Relaxed crystal structures

TlAg6Te4 (I4/mmm), relaxed in r2SCAN+rVV10:
{"group": "I4/mmm", "cell": {"a": 4.314, "c": 30.428}, "sites": [["Tl", "2a", 0, 0, 0], ["Ag", "4d", 0, 0.5, 0.25], ["Ag", "8g", 0, 0.5, 0.1223], ["Te", "4e", 0, 0, 0.1878], ["Te", "4e", 0, 0, 0.4366]]}

Pd2Ag7 (P-31m), relaxed in r2SCAN+rVV10:
{"group": "P-31m", "cell": {"a": 4.938, "c": 6.965}, "sites": [["Ag", "1a", 0, 0, 0], ["Pd", "2c", "1/3", "2/3", 0], ["Ag", "6k", 0.3348, 0, 0.3308]]}

Pt2Ag7 (P-3m1), relaxed in r2SCAN+rVV10:
{"group": "P-3m1", "cell": {"a": 2.827, "c": 21.212}, "sites": [["Ag", "1a", 0, 0, 0], ["Ag", "2d", "1/3", "2/3", 0.1132], ["Ag", "2d", "2/3", "1/3", 0.2247], ["Pt", "2c", 0, 0, 0.3347], ["Ag", "2d", "1/3", "2/3", 0.4445]]}

Pd2Ag3Au4 (C2/m), relaxed in r2SCAN+rVV10:
{"group": "C2/m", "cell": {"a": 14.932, "b": 2.848, "c": 6.987, "beta": 90.48}, "sites": [["Ag", "2a", 0, 0, 0], ["Pd", "4i", 0.3324, 0, -0.0006], ["Au", "4i", 0.1136, 0, 0.3279], ["Au", "4i", 0.4428, 0, 0.3318], ["Ag", "4i", 0.7781, 0, 0.3272]]}

Pt2Ag4Au3 (P-3m1), relaxed in r2SCAN+rVV10:
{"group": "P-3m1", "cell": {"a": 2.835, "c": 21.278}, "sites": [["Au", "1a", 0, 0, 0], ["Ag", "2d", "1/3", "2/3", 0.1123], ["Pt", "2d", "2/3", "1/3", 0.2209], ["Au", "2c", 0, 0, 0.3324], ["Ag", "2d", "1/3", "2/3", 0.4445]]}

Pt2Ag3Au4 (C2/m), relaxed in r2SCAN+rVV10:
{"group": "C2/m", "cell": {"a": 14.942, "b": 2.842, "c": 7.012, "beta": 90.85}, "sites": [["Ag", "2a", 0, 0, 0], ["Pt", "4i", 0.3306, 0, 0.0011], ["Au", "4i", 0.1128, 0, 0.3273], ["Au", "4i", 0.4425, 0, 0.3341], ["Ag", "4i", 0.778, 0, 0.3318]]}

Pd2Ag4Au3 (C2/m), relaxed in r2SCAN+rVV10:
{"group": "C2/m", "cell": {"a": 4.955, "b": 8.557, "c": 6.978, "beta": 90.25}, "sites": [["Au", "2a", 0, 0, 0], ["Pd", "4g", 0, 0.3339, 0], ["Au", "4i", 0.3354, 0, 0.331], ["Ag", "8j", 0.3331, 0.3325, 0.331]]}

Pd2CuAg4Au2 (C2/m), relaxed in r2SCAN+rVV10:
{"group": "C2/m", "cell": {"a": 4.908, "b": 8.476, "c": 6.879, "beta": 90.27}, "sites": [["Cu", "2a", 0, 0, 0], ["Pd", "4g", 0, 0.3329, 0], ["Au", "4i", 0.3274, 0, 0.3239], ["Ag", "8j", 0.3323, 0.3348, 0.3274]]}

Pd2Ag4Au3 (Cm), relaxed in r2SCAN+rVV10:
{"group": "Cm", "cell": {"a": 4.932, "b": 8.528, "c": 7.236, "beta": 102.96}, "sites": [["Au", "2a", 0, 0, 0], ["Pd", "4b", -0.0025, 0.3349, 0.0015], ["Au", "2a", 0.4453, 0, 0.3341], ["Ag", "4b", 0.4415, 0.3328, 0.3318], ["Au", "2a", 0.2254, 0, 0.6689], ["Ag", "4b", 0.2228, 0.3323, 0.6711]]}

Ag6TlPo4 (I4/mmm), relaxed in r2SCAN:
{"group": "I4/mmm", "cell": {"a": 4.38, "c": 32.075}, "sites": [["Tl", "2a", 0, 0, 0], ["Ag", "4d", 0, 0.5, 0.25], ["Ag", "8g", 0, 0.5, 0.1216], ["Po", "4e", 0, 0, 0.1873], ["Po", "4e", 0, 0, 0.4379]]}

Pd2Ag3Au4 (Cm), relaxed in r2SCAN+rVV10:
{"group": "Cm", "cell": {"a": 4.97, "b": 8.547, "c": 6.993, "beta": 89.94}, "sites": [["Ag", "2a", 0, 0, 0], ["Pd", "4b", 0.0003, 0.3336, -0.0009], ["Au", "2a", 0.3374, 0, 0.3256], ["Ag", "4b", 0.3346, 0.3326, 0.3272], ["Au", "2a", 0.6676, 0, 0.6683], ["Au", "4b", 0.6687, 0.3324, 0.6681]]}
